Relaxed point defects in Ca3Ta4O12F2 (R-3m)

Each is one defect in a periodic cell, named by the atoms that it adds and removes. Nearby atoms may have rearranged, and its site needn't be the most stable one. Unless it was free, the lattice is the bulk crystal's, which may come from another functional.

One F vacancy (Ca12F7O48Ta16, charge +1), loosely relaxed in r2SCAN:
83
Lattice="0 8.5698 5.9366 7.4216 -4.2849 5.9366 7.4216 4.2849 -5.9366" pbc="T T T"
O 5.239 3.019 -2.02
O 9.61 3.024 -2.018
O 7.428 6.809 -2.022
O 7.422 2.685 -0.489
O 6.033 5.087 -0.499
O 8.809 5.087 -0.488
Ta 3.7 0.003 0.023
Ta 11.137 0.002 0.022
Ta 1.854 3.21 0.02
Ta 5.568 3.217 -0.032
Ta 9.278 3.217 -0.028
Ta 12.991 3.206 0.021
Ta 7.417 6.426 -0.033
Ta 9.272 9.647 0.022
Ta 5.573 9.65 0.021
O 5.085 1.364 0.384
O 9.757 1.362 0.389
O 3.722 3.727 0.39
O 11.123 3.726 0.384
O 6.056 7.77 0.387
O 8.785 7.771 0.383
O 2.311 1.336 0.55
O 7.422 10.187 0.549
O 12.535 1.335 0.556
O 5.987 3.457 1.881
O 8.862 3.456 1.887
O 7.421 5.944 1.88
O 3.783 -0.445 1.96
O 11.069 -0.442 1.963
O 1.502 3.502 1.956
O 13.34 3.495 1.962
O 5.144 9.806 1.958
O 9.7 9.803 1.96
F 7.423 -0.018 2.419
F 3.693 6.44 2.419
F 11.15 6.439 2.42
Ta 7.423 4.287 2.948
Ca 5.592 1.073 2.954
Ca 9.253 1.071 2.967
Ca 12.888 1.125 3.038
Ca 3.724 4.309 2.955
Ca 11.126 4.31 2.971
Ca 5.552 7.479 2.962
Ca 9.287 7.474 2.952
Ca 1.948 1.129 3.065
Ca 7.42 10.606 3.063
F 3.765 2.176 3.538
F 11.081 2.175 3.542
F 7.422 8.509 3.54
O 5.166 -1.359 4.043
O 9.679 -1.356 4.041
O 7.419 2.6 3.977
O 5.963 5.13 3.978
O 8.882 5.133 3.978
O 1.406 5.154 4.042
O 13.437 5.154 4.042
O 3.664 9.063 4.043
O 11.182 9.064 4.045
O 6.055 0.776 5.493
O 8.791 0.779 5.485
O 3.699 4.856 5.489
O 11.145 4.855 5.485
O 2.314 7.235 5.548
O 5.067 7.227 5.49
O 9.776 7.226 5.493
O 7.423 -1.611 5.553
O 12.529 7.235 5.553
Ta 7.419 2.14 5.918
Ta 5.563 5.361 5.918
Ta 9.28 5.357 5.919
O 6.047 3.493 6.353
O 8.797 3.492 6.357
O 7.422 5.874 6.355
O 7.422 1.662 7.843
O 5.149 5.597 7.844
O 9.696 5.599 7.843
Ta 7.421 0.014 8.905
Ca 5.574 3.221 8.899
Ca 9.266 3.215 8.899
Ta 3.722 6.422 8.905
Ca 7.425 6.42 8.896
Ta 11.121 6.422 8.906
F 7.422 4.287 9.444

One F vacancy (Ca12F7O48Ta16, charge -1), loosely relaxed in r2SCAN:
83
Lattice="0 8.5698 5.9366 7.4216 -4.2849 5.9366 7.4216 4.2849 -5.9366" pbc="T T T"
Ta 7.474 8.478 -2.713
O 7.35 6.52 -2.205
O 5.223 3.083 -2.063
O 9.633 3.112 -2.077
O 7.458 2.743 -0.54
O 6.069 5.1 -0.456
O 8.881 5.173 -0.511
Ta 7.489 6.571 -0.187
Ta 9.3 3.284 -0.071
Ta 9.113 9.48 -0.072
Ta 11.142 0.018 -0.005
Ta 5.588 3.24 -0.048
Ta 5.552 9.595 0.031
Ta 1.885 3.213 0.137
Ta 13.043 3.202 0.072
O 5.055 1.37 0.158
O 9.802 1.411 0.155
O 11.151 3.75 0.419
O 3.76 3.754 0.52
O 6.005 7.733 0.476
O 2.314 1.334 0.596
O 12.548 1.315 0.555
O 7.382 10.188 0.612
O 8.866 7.699 0.731
O 7.376 5.862 1.82
O 3.886 -0.42 1.931
O 10.999 -0.421 1.925
O 6.077 3.284 1.867
O 8.899 3.432 1.853
O 9.702 9.851 1.937
O 13.364 3.498 1.986
O 5.08 9.815 1.975
O 1.549 3.477 2.091
F 11.18 6.436 2.406
F 3.71 6.495 2.372
F 7.465 0.02 2.467
Ca 11.16 4.284 2.811
Ca 5.669 7.353 2.831
Ta 7.447 4.271 2.891
Ca 3.687 4.353 2.921
Ta 11.083 -2.121 2.979
Ca 2.014 1.114 2.993
Ca 12.84 1.079 3.006
Ca 9.386 7.555 3.013
Ca 7.454 10.589 3.038
Ca 5.65 1.109 3.111
Ca 13.036 7.404 3.072
Ca 9.23 1.04 3.309
F 3.797 2.215 3.542
F 7.434 8.491 3.53
F 11.079 2.204 3.567
O 5.914 5.053 3.918
O 1.508 5.403 3.909
O 8.896 5.107 3.97
O 13.315 5.136 4.031
O 11.253 9.021 3.976
O 3.463 9.085 4.017
O 5.166 -1.388 4.076
O 7.481 2.616 4.063
O 9.779 -1.228 4.157
O 3.625 4.772 5.444
O 5.011 7.186 5.365
O 6.072 0.774 5.474
O 9.775 7.232 5.456
O 8.812 0.8 5.637
O 11.105 4.838 5.588
O 12.525 7.205 5.564
O 7.467 -1.595 5.66
O 2.3 7.182 5.665
Ta 5.464 5.314 5.831
Ta 9.246 5.371 5.894
Ta 3.659 8.517 5.916
Ta 7.394 2.147 6.065
O 7.358 5.873 6.247
O 5.999 3.49 6.379
O 8.764 3.531 6.456
O 5.145 5.679 7.754
O 9.584 5.757 7.834
O 7.343 1.638 7.921
Ca 7.298 6.401 8.599
Ca 9.281 3.278 8.901
Ta 3.712 6.43 8.86
F 7.401 4.356 9.421

One F vacancy (Ca12F7O48Ta16, charge -2, atomic moments summing to 0.3 μB), loosely relaxed in r2SCAN:
83
Lattice="0 8.5698 5.9366 7.4216 -4.2849 5.9366 7.4216 4.2849 -5.9366" pbc="T T T"
Ta 3.702 2.152 -2.946
Ta 7.503 8.506 -2.739
O 7.314 6.6 -2.135
O 5.182 3.006 -1.949
O 9.672 3.011 -1.949
O 8.85 5.151 -0.466
O 7.445 2.722 -0.437
O 6.092 5.092 -0.375
Ta 7.503 6.611 -0.134
Ta 9.126 9.476 -0.123
Ta 11.118 0.033 0.01
Ta 5.587 3.27 -0.011
Ta 9.278 3.284 -0.017
Ta 1.854 3.214 0.068
O 5.064 1.363 0.406
O 9.775 1.389 0.391
O 11.147 3.753 0.444
O 2.309 1.341 0.479
O 12.527 1.339 0.466
O 3.716 3.757 0.464
O 6.019 7.762 0.472
O 7.403 10.19 0.472
O 8.904 7.714 0.748
O 11.122 -0.456 1.931
O 3.762 -0.449 1.944
O 5.978 3.398 1.949
O 8.903 3.459 1.928
O 13.423 3.488 1.922
O 7.399 5.94 1.882
O 5.144 9.872 1.928
O 9.678 9.914 1.88
O 1.486 3.446 2.004
F 7.44 0.013 2.437
F 3.761 6.472 2.36
F 11.147 6.411 2.451
Ca 1.842 1.04 2.929
Ca 12.984 1.006 2.895
Ca 5.551 1.093 2.903
Ca 3.732 4.316 2.896
Ta 7.429 4.319 2.93
Ca 11.214 4.256 2.896
Ca 5.635 7.459 2.918
Ca 7.478 10.695 2.9
Ta 11.093 10.684 2.931
Ca 13.018 7.442 2.981
Ca 1.905 7.545 2.958
Ca 9.243 1.103 3.123
Ca 9.297 7.463 3.055
F 11.161 2.131 3.513
F 3.693 2.159 3.464
F 7.432 8.579 3.54
O 1.586 5.372 3.831
O 5.158 -1.37 4.029
O 7.483 2.655 4.049
O 5.955 5.119 3.992
O 13.327 5.12 3.983
O 8.862 5.171 4.018
O 3.659 9.041 4.003
O 11.126 9.015 4.001
O 9.724 -1.264 4.066
O 6.043 0.8 5.426
O 7.441 -1.586 5.501
O 8.801 0.798 5.542
O 3.661 4.771 5.45
O 11.109 4.835 5.53
O 5.068 7.201 5.468
O 9.747 7.231 5.53
O 12.504 7.215 5.498
O 2.338 7.187 5.563
Ta 5.475 5.315 5.903
Ta 12.947 5.346 5.922
Ta 3.672 8.521 5.937
Ta 5.598 -1.046 5.971
Ta 7.402 2.121 6.012
Ta 9.216 5.368 5.952
O 6.011 3.479 6.378
O 8.786 3.504 6.427
O 7.376 5.859 6.361
O 5.154 5.582 7.844
O 7.36 1.64 7.883
O 9.639 5.652 7.882
Ca 7.329 6.423 8.876
F 7.428 4.292 9.451

One O vacancy (Ca12F8O47Ta16, charge +2), loosely relaxed in r2SCAN:
83
Lattice="0 8.5698 5.9366 7.4216 -4.2849 5.9366 7.4216 4.2849 -5.9366" pbc="T T T"
F 7.425 4.289 -3.486
Ca 9.269 5.375 -2.924
O 5.15 2.895 -1.856
O 9.707 3.036 -1.931
O 7.521 6.908 -1.9
O 5.968 5.244 -0.572
O 7.372 2.705 -0.437
O 8.761 5.06 -0.396
Ta 5.617 3.526 -0.09
Ta 9.277 3.182 0.009
Ta 12.985 3.2 0.035
Ta 7.497 6.488 0.026
Ta 9.258 9.541 0.033
O 2.429 1.347 0.414
O 9.747 1.324 0.414
O 12.522 1.338 0.431
O 3.76 3.655 0.42
O 6.086 7.785 0.445
O 11.124 3.709 0.457
O 7.432 10.116 0.452
O 8.869 7.73 0.569
O 3.817 -0.405 1.849
O 11.181 -0.468 1.916
O 5.975 3.312 1.851
O 1.464 3.441 1.897
O 8.847 3.4 1.932
O 7.315 5.87 1.882
O 5.149 9.879 1.91
O 9.705 10 1.892
O 13.41 3.393 1.958
F 7.359 0.042 2.43
F 3.703 6.419 2.448
F 11.141 6.426 2.471
Ca 12.974 1.121 2.803
Ca 9.264 1.062 2.929
Ca 5.568 7.495 2.934
Ca 7.418 10.707 2.944
Ta 3.742 -2.072 2.955
Ta 7.378 4.224 2.954
Ta 0.028 4.27 2.968
Ca 3.679 4.282 3.017
Ca 11.125 4.274 2.98
Ca 9.313 7.486 3.091
Ca 5.591 1.065 3.297
F 11.122 2.122 3.471
F 7.429 8.559 3.466
F 3.697 2.15 3.559
O 9.669 -1.289 3.974
O 5.16 -1.234 4.033
O 7.367 2.581 4.037
O 1.488 5.022 4.043
O 5.934 5.072 4.004
O 8.828 5.103 3.99
O 13.42 5.108 4.003
O 11.137 9.089 3.994
O 3.754 9.074 4.064
O 2.145 7.204 5.371
O 7.432 -1.597 5.511
O 8.815 0.796 5.516
O 11.137 4.831 5.468
O 3.706 4.882 5.545
O 9.775 7.217 5.466
O 12.522 7.223 5.469
O 5.05 7.262 5.495
O 6.053 0.794 5.593
Ta 3.462 8.369 5.841
Ta 9.266 -1.061 5.9
Ta 5.592 5.374 5.943
Ta 9.288 5.354 5.899
Ta 12.988 5.355 5.915
Ta 11.15 8.566 5.903
Ta 7.436 2.158 5.975
O 7.435 5.901 6.344
O 6.063 3.514 6.396
O 8.814 3.494 6.368
O 9.7 5.563 7.848
O 7.482 1.691 7.898
O 5.192 5.641 7.868
Ca 9.232 3.217 8.74
Ca 5.576 3.229 8.919
Ca 7.421 6.45 8.86
Ta 11.125 6.431 8.879
F 7.436 4.312 9.409

One Ca vacancy (Ca11F8O48Ta16, charge -2), loosely relaxed in r2SCAN:
83
Lattice="0 8.5698 5.9366 7.4216 -4.2849 5.9366 7.4216 4.2849 -5.9366" pbc="T T T"
F 7.369 4.307 -3.488
O 9.608 2.942 -2.012
O 5.106 2.992 -1.868
O 7.32 6.897 -1.928
O 7.396 2.679 -0.493
O 8.781 5.083 -0.519
O 6.044 5.076 -0.329
Ta 9.268 3.23 -0.056
Ta 1.848 3.217 0.023
Ta 5.565 3.218 0.025
Ta 7.42 6.428 -0.003
Ta 5.571 9.628 0.05
O 11.131 3.699 0.157
O 8.797 7.78 0.324
O 9.755 1.358 0.435
O 12.507 1.359 0.431
O 2.325 1.332 0.45
O 5.093 1.332 0.457
O 3.709 3.716 0.494
O 6.062 7.773 0.514
O 7.445 10.176 0.486
O 8.764 3.445 1.819
O 13.506 3.444 1.812
O 3.705 -0.457 1.931
O 11.134 -0.491 1.899
O 7.522 5.959 1.924
O 9.735 9.866 1.861
O 1.465 3.4 1.975
O 5.95 3.401 1.98
O 5.235 9.914 2.007
F 11.127 6.578 2.304
F 7.475 0.022 2.449
F 3.71 6.448 2.438
Ca 1.861 1.039 2.926
Ca 5.562 1.038 2.929
Ca 9.286 1.274 2.885
Ca 12.981 1.282 2.871
Ta 11.131 10.68 2.947
Ta 11.132 -2.109 2.984
Ca 3.708 4.285 2.965
Ta 7.444 4.283 2.963
Ta 14.819 4.287 2.965
Ca 12.974 7.299 3.044
Ca 1.858 7.534 3.001
Ca 5.558 7.534 3.006
Ca 7.42 10.713 2.965
Ca 9.282 7.287 3.059
F 3.71 2.122 3.494
F 7.473 8.549 3.482
F 11.135 1.995 3.62
O 5.235 -1.336 3.918
O 1.468 5.17 3.949
O 7.518 2.61 4.008
O 5.956 5.171 3.955
O 3.715 9.028 3.999
O 11.129 9.061 4.03
O 9.737 -1.283 4.063
O 8.757 5.123 4.118
O 13.498 5.125 4.111
O 7.445 -1.605 5.436
O 6.058 0.8 5.415
O 3.71 4.856 5.435
O 2.325 7.24 5.472
O 5.094 7.239 5.481
O 9.755 7.211 5.497
O 12.507 7.213 5.495
O 8.797 0.793 5.605
O 11.132 4.872 5.776
Ta 5.566 -1.053 5.877
Ta 7.42 2.143 5.933
Ta 1.854 5.353 5.905
Ta 5.57 5.354 5.908
Ta 3.709 8.57 5.934
Ta 11.13 8.57 5.933
Ta 9.275 5.338 5.99
O 6.043 3.494 6.263
O 7.396 5.891 6.428
O 8.78 3.486 6.454
O 5.106 5.572 7.804
O 7.32 1.676 7.859
O 9.604 5.624 7.951
Ca 7.419 6.427 8.901
F 7.365 4.263 9.418

One Ca vacancy (Ca11F8O48Ta16, charge -3, atomic moments summing to 0.8 μB), loosely relaxed in r2SCAN:
83
Lattice="0 8.5698 5.9366 7.4216 -4.2849 5.9366 7.4216 4.2849 -5.9366" pbc="T T T"
F 7.362 4.312 -3.493
O 9.591 2.93 -2.034
O 7.296 6.892 -1.93
O 5.087 2.984 -1.843
O 7.384 2.674 -0.516
O 8.778 5.086 -0.535
O 6.042 5.076 -0.306
Ta 9.274 3.234 -0.057
Ta 1.848 3.215 0.031
Ta 5.575 3.214 0.042
Ta 7.42 6.427 -0.003
O 11.133 3.696 0.118
Ta 5.565 9.623 0.052
O 8.799 7.779 0.301
O 9.757 1.357 0.435
O 12.51 1.357 0.422
O 2.322 1.327 0.453
O 5.095 1.323 0.469
O 3.711 3.713 0.493
O 6.064 7.77 0.529
O 7.457 10.181 0.509
O 8.737 3.439 1.797
O 13.534 3.438 1.782
O 9.755 9.874 1.836
O 3.704 -0.455 1.93
O 11.142 -0.48 1.902
O 7.546 5.963 1.924
O 1.5 3.386 1.994
O 5.92 3.38 2.002
O 5.25 9.926 2.029
F 11.124 6.535 2.339
F 7.485 0.028 2.437
F 3.709 6.46 2.419
Ca 12.98 1.298 2.844
Ca 1.864 1.04 2.919
Ca 5.561 1.035 2.918
Ca 9.289 1.281 2.872
Ta 11.129 10.679 2.949
Ta 11.134 -2.108 2.981
Ca 3.709 4.286 2.965
Ta 7.442 4.285 2.969
Ta 14.821 4.285 2.96
Ca 1.859 7.537 3.013
Ca 5.554 7.533 3.011
Ca 7.42 10.713 2.965
Ca 9.284 7.272 3.087
Ca 12.971 7.291 3.057
F 3.71 2.112 3.512
F 7.48 8.543 3.486
F 11.138 2.036 3.588
O 5.266 -1.345 3.878
O 1.499 5.191 3.928
O 5.92 5.185 3.937
O 7.542 2.605 4.009
O 3.715 9.028 4.001
O 11.12 9.051 4.028
O 9.757 -1.257 4.073
O 8.729 5.132 4.149
O 13.526 5.131 4.134
O 7.462 -1.612 5.413
O 6.064 0.802 5.395
O 3.708 4.857 5.437
O 2.324 7.249 5.46
O 5.097 7.245 5.477
O 9.753 7.213 5.508
O 12.506 7.214 5.495
O 8.801 0.796 5.629
O 11.13 4.874 5.813
Ta 5.569 -1.051 5.861
Ta 7.42 2.142 5.933
Ta 1.844 5.357 5.889
Ta 5.57 5.356 5.899
Ta 3.709 8.57 5.934
Ta 11.131 8.571 5.934
Ta 9.272 5.337 6.006
O 6.04 3.491 6.239
O 8.775 3.484 6.473
O 7.379 5.897 6.453
O 5.085 5.545 7.795
O 7.297 1.681 7.858
O 9.575 5.633 7.989
Ca 7.418 6.427 8.901
F 7.355 4.257 9.429

One Ta vacancy (Ca12F8O48Ta15, charge -5), loosely relaxed in r2SCAN:
83
Lattice="0 8.5698 5.9366 7.4216 -4.2849 5.9366 7.4216 4.2849 -5.9366" pbc="T T T"
F 7.424 4.284 -3.472
Ta 3.71 2.142 -2.969
Ca 7.419 2.152 -2.837
Ca 5.574 5.351 -2.848
Ca 9.269 5.353 -2.839
O 5.152 2.971 -1.91
O 9.693 2.974 -1.906
O 7.425 6.907 -1.909
O 7.422 2.692 -0.405
O 6.043 5.08 -0.418
O 8.802 5.08 -0.405
Ta 3.705 0 -0.001
Ta 11.138 -0.001 0
Ta 1.854 3.21 0
Ta 5.567 9.643 0
Ta 5.588 3.228 0.143
Ta 9.256 3.226 0.148
Ta 7.42 6.4 0.144
O 5.085 1.317 0.358
O 9.755 1.313 0.367
O 11.162 3.747 0.367
O 3.684 3.751 0.368
O 6.014 7.788 0.367
O 8.823 7.793 0.359
O 2.322 1.342 0.463
O 12.523 1.338 0.467
O 7.419 10.173 0.462
O 3.679 -0.457 1.935
O 11.166 -0.456 1.937
O 1.444 3.417 1.934
O 13.401 3.409 1.936
O 5.183 9.894 1.934
O 9.656 9.898 1.935
O 5.726 3.304 1.975
O 9.118 3.304 1.979
O 7.422 6.242 1.975
F 7.421 -0.019 2.339
F 3.694 6.436 2.34
F 11.147 6.436 2.34
Ta 3.71 -2.143 2.968
Ca 5.649 1.213 2.967
Ca 9.195 1.213 2.968
Ta -0.001 4.285 2.968
Ca 3.873 4.285 2.966
Ca 10.966 4.284 2.971
Ca 5.647 7.357 2.967
Ca 9.193 7.354 2.967
F 3.697 2.133 3.596
F 11.149 2.133 3.598
F 7.422 8.587 3.596
O 5.186 -1.328 4.001
O 9.659 -1.325 4.002
O 7.419 2.325 3.96
O 1.441 5.159 4
O 13.398 5.152 4.001
O 5.722 5.265 3.958
O 9.114 5.265 3.961
O 3.675 9.026 4
O 11.163 9.027 4.002
O 7.423 -1.604 5.473
O 2.319 7.231 5.471
O 12.52 7.227 5.474
O 6.018 0.776 5.58
O 8.829 0.78 5.571
O 3.68 4.822 5.57
O 11.159 4.818 5.569
O 5.086 7.256 5.57
O 9.757 7.253 5.579
Ta 7.423 2.167 5.79
Ta 5.586 5.344 5.791
Ta 9.254 5.341 5.791
Ta 5.569 -1.078 5.937
Ta 1.851 5.361 5.937
O 6.041 3.489 6.34
O 7.42 5.877 6.341
O 8.798 3.489 6.355
O 7.418 1.663 7.845
O 5.148 5.596 7.844
O 9.69 5.598 7.845
Ca 5.575 3.216 8.775
Ca 9.268 3.217 8.784
Ca 7.422 6.418 8.777
F 7.419 4.285 9.409

One interstitial F atom (Ca12F9O48Ta16, charge +1), loosely relaxed in r2SCAN:
85
Lattice="0 8.5698 5.9366 7.4216 -4.2849 5.9366 7.4216 4.2849 -5.9366" pbc="T T T"
F 7.501 4.244 -3.186
Ta 3.73 2.164 -2.953
Ta 7.412 8.542 -2.953
Ca 5.628 5.332 -2.681
O 5.128 3.039 -1.881
O 9.717 2.966 -1.912
O 7.367 6.894 -1.877
O 7.424 2.684 -0.419
O 8.814 5.083 -0.418
O 6.052 5.079 -0.334
Ta 1.852 3.176 0.033
Ta 5.555 3.204 0.049
Ta 9.25 3.223 -0.016
Ta 5.592 9.658 0.03
Ta 7.433 6.444 0.054
O 12.508 1.344 0.347
O 2.333 1.322 0.437
O 9.793 1.339 0.411
O 11.157 3.699 0.42
O 7.441 10.177 0.436
O 5.101 1.335 0.454
O 3.709 3.712 0.496
O 6.067 7.788 0.497
O 8.82 7.776 0.454
F 13.671 0.672 0.922
O 3.726 -0.474 1.929
O 11.112 -0.484 1.885
O 8.898 3.429 1.923
O 13.398 3.456 1.892
O 9.69 9.876 1.925
O 1.442 3.391 1.964
O 6.003 3.398 1.967
O 7.491 5.958 1.97
O 5.208 9.916 1.963
F 7.457 -0.013 2.438
F 11.157 6.395 2.433
F 3.729 6.421 2.474
Ca 5.596 1.09 2.874
Ca 9.284 7.476 2.873
Ca 1.923 1.066 3.001
Ca 9.306 1.055 2.993
Ca 3.722 4.278 3.001
Ta 7.46 4.262 2.988
Ca 11.147 4.259 2.982
Ca 1.887 7.492 3.05
Ca 5.581 7.492 3.016
Ca 7.458 10.654 2.96
F 3.77 2.133 3.536
F 11.148 2.13 3.543
F 7.463 8.531 3.531
O 5.172 -1.303 4.014
O 9.705 -1.292 4.039
O 7.507 2.604 4.042
O 8.92 5.032 4.049
O 1.453 5.11 4.01
O 6.002 5.108 4.019
O 13.391 5.091 4.039
O 3.734 9.042 4.014
O 11.12 9.02 4.006
O 6.016 0.901 5.431
O 9.645 7.186 5.429
O 7.405 -1.543 5.496
O 3.726 4.83 5.502
O 2.352 7.216 5.486
O 5.106 7.213 5.506
O 12.458 7.211 5.489
O 8.8 0.78 5.555
O 11.145 4.84 5.565
Ta 5.592 -0.856 5.887
Ta 5.587 5.343 5.943
Ta 1.879 5.358 5.929
Ta 10.955 8.432 5.881
Ta 3.729 8.552 5.935
Ta 7.493 2.169 5.972
Ta 9.287 5.277 5.977
O 6.086 3.488 6.389
O 7.442 5.834 6.396
O 8.86 3.45 6.465
O 7.393 1.646 7.874
O 5.174 5.577 7.872
O 9.692 5.613 7.882
Ca 5.579 3.204 8.91
Ta 3.726 6.418 8.906
Ca 7.426 6.416 8.918
F 7.432 4.274 9.457

One interstitial F atom (Ca12F9O48Ta16, charge -1), loosely relaxed in r2SCAN:
85
Lattice="0 8.5698 5.9366 7.4216 -4.2849 5.9366 7.4216 4.2849 -5.9366" pbc="T T T"
F 7.468 4.26 -3.478
Ca 5.583 5.34 -3.001
O 5.232 2.888 -2.025
O 7.537 6.886 -2.028
O 9.709 2.959 -1.887
O 6.092 5.055 -0.585
O 7.442 2.662 -0.453
O 8.84 5.08 -0.461
Ta 5.583 3.195 -0.096
Ta 7.452 6.424 -0.099
Ta 3.717 0.004 0.047
Ta 11.133 0.016 0.016
Ta 9.284 3.211 0.009
Ta 12.975 3.209 0.014
Ta 9.279 9.64 0.042
O 3.709 3.721 0.206
O 6.057 7.784 0.205
O 2.328 1.384 0.495
O 5.097 1.384 0.502
O 9.752 1.352 0.489
O 12.507 1.352 0.51
O 11.128 3.737 0.483
O 8.776 7.753 0.492
O 7.391 10.15 0.492
F 3.72 6.419 1.291
O 1.51 3.593 1.829
O 5.906 3.589 1.827
O 7.278 5.951 1.823
O 5.07 9.753 1.831
O 11.122 -0.492 1.943
O 8.84 3.472 1.927
O 13.409 3.478 1.939
O 9.618 9.816 2.045
O 3.727 -0.379 2.051
F 7.369 -0.025 2.455
F 11.13 6.487 2.455
Ca 5.419 7.41 2.543
Ca 3.713 4.466 2.554
Ca 5.515 1.113 2.949
Ca 9.254 1.054 2.931
Ta 7.361 4.324 2.928
Ca 11.137 4.314 2.93
Ca 9.218 7.524 2.944
Ta 3.705 10.646 2.93
Ca 1.907 1.098 2.956
Ca 7.434 10.659 2.966
F 11.127 2.146 3.409
F 3.707 2.339 3.383
F 7.254 8.478 3.383
F 3.687 6.456 3.615
O 9.601 -1.404 3.914
O 7.299 2.602 3.907
O 8.82 5.239 3.911
O 13.44 5.246 3.916
O 5.133 -1.346 4.063
O 1.399 5.108 4.094
O 6 5.114 4.073
O 3.707 9.102 4.104
O 11.15 9.086 4.066
O 8.749 0.77 5.344
O 11.132 4.895 5.345
O 7.396 -1.624 5.497
O 5.999 0.793 5.477
O 9.737 7.265 5.487
O 12.528 7.265 5.498
Ta 9.257 -1.091 5.846
Ta 7.388 2.135 5.837
O 3.709 4.827 5.758
Ta 9.269 5.391 5.84
Ta 12.996 5.387 5.848
O 2.328 7.23 5.825
O 5.1 7.235 5.772
Ta 5.566 5.358 5.971
O 8.783 3.499 6.136
O 6.065 3.472 6.412
O 7.449 5.866 6.418
O 7.567 1.666 7.758
O 9.77 5.465 7.761
O 5.218 5.555 7.959
Ca 9.414 3.133 8.456
Ta 7.475 0.041 8.866
Ca 5.598 3.259 8.909
Ta 3.707 6.429 8.882
Ca 7.392 6.381 8.917
F 7.578 4.196 9.313

One interstitial O atom (Ca12F8O49Ta16, charge -2), loosely relaxed in r2SCAN:
85
Lattice="0 8.5698 5.9366 7.4216 -4.2849 5.9366 7.4216 4.2849 -5.9366" pbc="T T T"
F 7.435 4.259 -3.478
Ca 5.532 5.193 -2.853
Ta 7.404 8.567 -2.937
O 9.701 2.943 -1.932
O 5.019 3.006 -1.861
O 7.35 6.87 -1.926
O 7.412 2.681 -0.477
O 8.773 5.071 -0.457
O 6.027 5.064 -0.421
Ta 11.136 0.03 0.026
Ta 1.893 3.204 -0.017
Ta 5.525 3.199 -0.018
Ta 9.247 3.217 -0.022
Ta 7.418 6.43 0.011
Ta 9.23 9.637 -0.024
O 7.409 10.086 0.339
O 2.333 1.325 0.449
O 9.746 1.342 0.431
O 12.522 1.345 0.442
O 11.129 3.718 0.36
O 8.792 7.75 0.382
O 5.084 1.322 0.451
O 6.001 7.747 0.505
O 3.71 3.727 0.56
O 3.709 -0.491 1.909
O 11.13 -0.475 1.935
O 1.39 3.371 1.931
O 6.036 3.365 1.927
O 8.908 3.506 1.901
O 13.35 3.518 1.908
O 7.456 5.945 1.926
O 9.678 9.883 1.906
O 5.575 10.106 2.119
F 11.145 6.41 2.347
F 7.409 -0.02 2.456
F 3.706 6.443 2.49
Ca 11.125 4.212 2.773
Ca 1.837 1.139 2.861
Ca 5.584 1.142 2.863
Ta 7.439 4.278 2.996
Ca 5.559 7.574 2.959
Ca 7.585 10.667 2.99
Ca 9.308 0.914 3.086
Ca 3.7 4.32 3.1
Ca 9.289 7.319 3.149
Ca 12.984 7.309 3.202
F 3.709 2.126 3.5
F 11.133 2.088 3.453
F 7.495 8.504 3.557
O 5.912 5.095 3.948
O 5.143 -1.335 4.01
O 7.49 2.586 4.012
O 1.512 5.076 3.964
O 3.697 9.033 3.989
O 11.154 8.994 4.003
O 9.807 -1.276 4.073
O 8.775 5.132 4.091
O 13.507 5.139 4.111
O 11.139 4.876 4.942
O 7.427 -1.597 5.47
O 6.069 0.791 5.484
O 8.818 0.785 5.517
O 3.714 4.848 5.492
O 2.319 7.228 5.48
O 5.099 7.237 5.456
O 9.78 7.202 5.541
O 12.493 7.197 5.564
Ta 5.589 -1.061 5.924
Ta 5.619 5.36 5.907
Ta 3.706 8.539 5.921
Ta 7.424 2.151 5.952
Ta 9.448 5.311 6.031
Ta 12.818 5.298 6.05
O 7.44 5.811 6.246
O 6.056 3.477 6.302
O 8.84 3.47 6.436
O 11.127 4.955 7.197
O 5.179 5.628 7.83
O 7.389 1.667 7.868
O 9.258 5.824 8.046
Ta 11.126 6.306 8.739
Ca 9.298 3.342 8.848
Ta 3.716 6.391 8.883
Ca 7.262 6.395 8.942
F 7.356 4.227 9.496
